Relaxed point defects in Ti3B4 (Immm)

Each is one defect in a periodic cell, named by the atoms that it adds and removes. Nearby atoms may have rearranged, and its site needn't be the most stable one. Unless it was free, the lattice is the bulk crystal's, which may come from another functional.

Zr in place of one Ti atom (B60Ti44Zr), relaxed in r2SCAN:
105
Lattice="0 9.7685 0 7.583 -4.8842 6.8604 7.583 4.8842 -6.8604" pbc="T T T"
B 7.585 6.55 -5.021
B 7.585 9.77 -5.05
B 7.585 12.99 -5.021
Ti 6.058 4.885 -4.311
Ti 9.112 4.886 -4.311
Ti 6.063 8.154 -4.309
Ti 9.108 8.154 -4.309
Ti 6.063 11.386 -4.309
Ti 9.108 11.385 -4.309
Ti 4.556 3.258 -2.541
Ti 7.585 3.254 -2.537
Ti 10.615 3.258 -2.541
Ti 4.556 6.513 -2.541
Ti 7.585 6.517 -2.537
Ti 10.615 6.513 -2.541
Ti 4.549 9.77 -2.537
Ti 7.586 9.77 -2.535
Ti 10.621 9.77 -2.537
B 3.043 1.638 -1.812
B 6.07 1.629 -1.806
B 9.101 1.629 -1.806
B 12.128 1.638 -1.812
B 3.04 4.886 -1.806
B 6.072 4.886 -1.807
B 9.099 4.886 -1.807
B 12.131 4.886 -1.806
B 3.043 8.133 -1.812
B 6.07 8.142 -1.806
B 9.101 8.142 -1.806
B 12.128 8.133 -1.812
B 4.555 1.633 -0.882
B 7.585 1.629 -0.881
B 10.615 1.633 -0.882
B 1.539 1.667 -0.894
B 13.631 1.667 -0.894
B 1.521 4.885 -0.882
B 4.557 4.886 -0.882
B 7.585 4.886 -0.882
B 10.614 4.886 -0.882
B 13.65 4.886 -0.883
B 1.539 8.104 -0.894
B 4.555 8.138 -0.882
B 7.585 8.143 -0.881
B 10.615 8.138 -0.882
B 13.631 8.104 -0.894
Zr 0.002 0.001 0.001
Ti 3.046 0.001 0.001
Ti 6.067 0.001 0.001
Ti 9.103 0.001 0.001
Ti 12.125 0.001 0.001
Ti 0.002 3.267 0.001
Ti 3.045 3.267 0.001
Ti 6.071 3.258 0.001
Ti 9.1 3.258 0.001
Ti 12.125 3.267 0.001
Ti 0.002 6.504 0.001
Ti 3.045 6.504 0.001
Ti 6.071 6.514 0.001
Ti 9.1 6.514 0.001
Ti 12.125 6.504 0.001
B 4.556 1.633 0.884
B 7.585 1.629 0.883
B 10.615 1.633 0.884
B 1.539 1.667 0.896
B 13.631 1.667 0.896
B 1.521 4.885 0.884
B 4.557 4.886 0.884
B 7.585 4.886 0.883
B 10.614 4.886 0.884
B 13.649 4.886 0.884
B 1.539 8.104 0.896
B 4.556 8.138 0.884
B 7.585 8.143 0.883
B 10.615 8.138 0.884
B 13.631 8.104 0.896
B 3.043 1.639 1.814
B 6.07 1.629 1.807
B 9.101 1.629 1.807
B 12.127 1.638 1.814
B 3.041 4.886 1.808
B 6.072 4.886 1.809
B 9.099 4.886 1.809
B 12.13 4.886 1.808
B 3.043 8.133 1.814
B 6.07 8.142 1.807
B 9.101 8.142 1.807
B 12.127 8.133 1.814
Ti 4.549 0.001 2.539
Ti 7.586 0.001 2.537
Ti 10.621 0.001 2.538
Ti 4.556 3.258 2.543
Ti 7.585 3.255 2.539
Ti 10.614 3.259 2.543
Ti 4.556 6.513 2.543
Ti 7.585 6.517 2.539
Ti 10.614 6.513 2.543
Ti 6.063 -1.615 4.311
Ti 9.108 -1.614 4.311
Ti 6.063 1.617 4.311
Ti 9.108 1.617 4.311
Ti 6.059 4.885 4.313
Ti 9.112 4.886 4.313
B 7.585 -3.219 5.023
B 7.585 3.222 5.023
B 7.585 0.001 5.052

Zr in place of one B atom (B59Ti45Zr), relaxed in r2SCAN:
105
Lattice="0 9.7685 0 7.583 -4.8842 6.8604 7.583 4.8842 -6.8604" pbc="T T T"
B 7.578 6.536 -5.089
B 7.578 13.001 -5.089
B 7.593 9.768 -5.049
Ti 9.1 4.884 -4.574
Ti 6.091 4.884 -4.319
Ti 6.069 8.147 -4.318
Ti 9.1 8.138 -4.318
Ti 6.069 11.39 -4.318
Ti 9.1 11.399 -4.318
Ti 7.439 3.149 -2.565
Ti 10.76 3.149 -2.565
Ti 7.439 6.619 -2.565
Ti 10.76 6.619 -2.565
Ti 4.538 3.255 -2.536
Ti 4.538 6.513 -2.536
Ti 4.54 9.768 -2.53
Ti 7.593 9.768 -2.526
Ti 10.606 9.768 -2.526
Zr 9.1 4.884 -2.26
B 3.031 1.633 -1.814
B 6.041 1.593 -1.779
B 12.158 1.593 -1.779
B 9.1 1.654 -1.796
B 3.026 4.884 -1.806
B 6.038 4.884 -1.794
B 12.161 4.884 -1.794
B 3.031 8.135 -1.814
B 9.1 8.114 -1.796
B 6.041 8.175 -1.779
B 12.158 8.175 -1.779
B 1.517 1.642 -0.903
B 4.537 1.626 -0.878
B 7.573 1.614 -0.865
B 10.626 1.614 -0.865
B 13.662 1.626 -0.878
B 1.517 4.884 -0.887
B 4.516 4.884 -0.874
B 13.683 4.884 -0.874
B 1.517 8.126 -0.903
B 4.537 8.143 -0.878
B 13.662 8.143 -0.878
B 7.573 8.155 -0.865
B 10.626 8.155 -0.865
B 7.419 4.884 -0.761
B 10.78 4.884 -0.761
Ti 6.057 0 0.018
Ti 9.1 0 0.01
Ti 12.142 0 0.018
Ti 6.036 3.245 0.024
Ti 12.163 3.245 0.024
Ti 0.005 3.267 -0.006
Ti 3.028 3.267 -0.006
Ti 9.1 3.26 0.034
Ti 0.005 6.501 -0.006
Ti 3.028 6.501 -0.006
Ti 6.036 6.524 0.024
Ti 9.1 6.508 0.034
Ti 12.163 6.524 0.024
Ti 3.037 9.768 -0.021
B 1.517 1.679 0.843
B 1.517 8.089 0.843
B 4.551 1.632 0.88
B 7.577 1.627 0.892
B 10.622 1.627 0.892
B 13.648 1.632 0.88
B 1.517 4.884 0.881
B 4.537 4.884 0.892
B 7.558 4.884 0.936
B 10.642 4.884 0.936
B 13.662 4.884 0.892
B 4.551 8.137 0.88
B 7.577 8.142 0.892
B 10.622 8.142 0.892
B 13.648 8.137 0.88
B 6.06 1.622 1.819
B 9.1 1.634 1.811
B 12.139 1.622 1.819
B 3.038 1.652 1.772
B 3.023 4.884 1.812
B 6.048 4.884 1.85
B 9.1 4.884 1.825
B 12.151 4.884 1.85
B 3.038 8.116 1.772
B 6.06 8.146 1.819
B 9.1 8.135 1.811
B 12.139 8.146 1.819
Ti 4.525 0 2.541
Ti 7.582 0 2.544
Ti 10.618 0 2.544
Ti 4.547 3.262 2.543
Ti 4.547 6.506 2.543
Ti 7.576 3.252 2.552
Ti 10.624 3.252 2.552
Ti 7.576 6.516 2.552
Ti 10.624 6.516 2.552
Ti 6.079 -1.629 4.325
Ti 9.1 -1.623 4.312
Ti 6.079 1.629 4.325
Ti 9.1 1.623 4.312
Ti 6.076 4.884 4.33
Ti 9.1 4.884 4.32
B 7.585 -3.251 5.046
B 7.585 3.251 5.046
B 7.59 0 5.055
Ti 7.58 4.884 6.839
